Relaxed crystal structures

Co3RuSb8 (P2/m), relaxed in r2SCAN:
{"group": "P2/m", "cell": {"a": 5.701, "b": 3.325, "c": 12.95, "beta": 90.1}, "sites": [["Co", "1a", 0, 0, 0], ["Co", "2n", 0.4976, 0.5, 0.7542], ["Ru", "1c", 0, 0, 0.5], ["Sb", "2m", 0.199, 0, 0.1771], ["Sb", "2m", 0.1992, 0, 0.6847], ["Sb", "2n", 0.3011, 0.5, 0.9306], ["Sb", "2n", 0.3177, 0.5, 0.4243]]}

Zr2RuPtSb2 (Pmc21), relaxed in r2SCAN:
{"group": "Pmc2_1", "cell": {"a": 4.23, "b": 7.845, "c": 7.011}, "sites": [["Zr", "2a", 0, 0.443, 0.02], ["Ru", "2a", 0, 0.8072, 0.1156], ["Sb", "2a", 0, 0.8734, 0.745], ["Zr", "2b", 0.5, 0.0478, 0.9741], ["Pt", "2b", 0.5, 0.6765, 0.8511], ["Sb", "2b", 0.5, 0.6477, 0.243]]}

Zr2RuPtSb2 (R3m), relaxed in r2SCAN:
{"group": "R3m", "cell": {"a": 4.491, "c": 21.911}, "sites": [["Ru", "3a", 0, 0, 0], ["Pt", "3a", 0, 0, 0.5032], ["Sb", "3a", 0, 0, 0.1235], ["Sb", "3a", 0, 0, 0.6304], ["Zr", "3a", 0, 0, 0.8796], ["Zr", "3a", 0, 0, 0.3742]]}
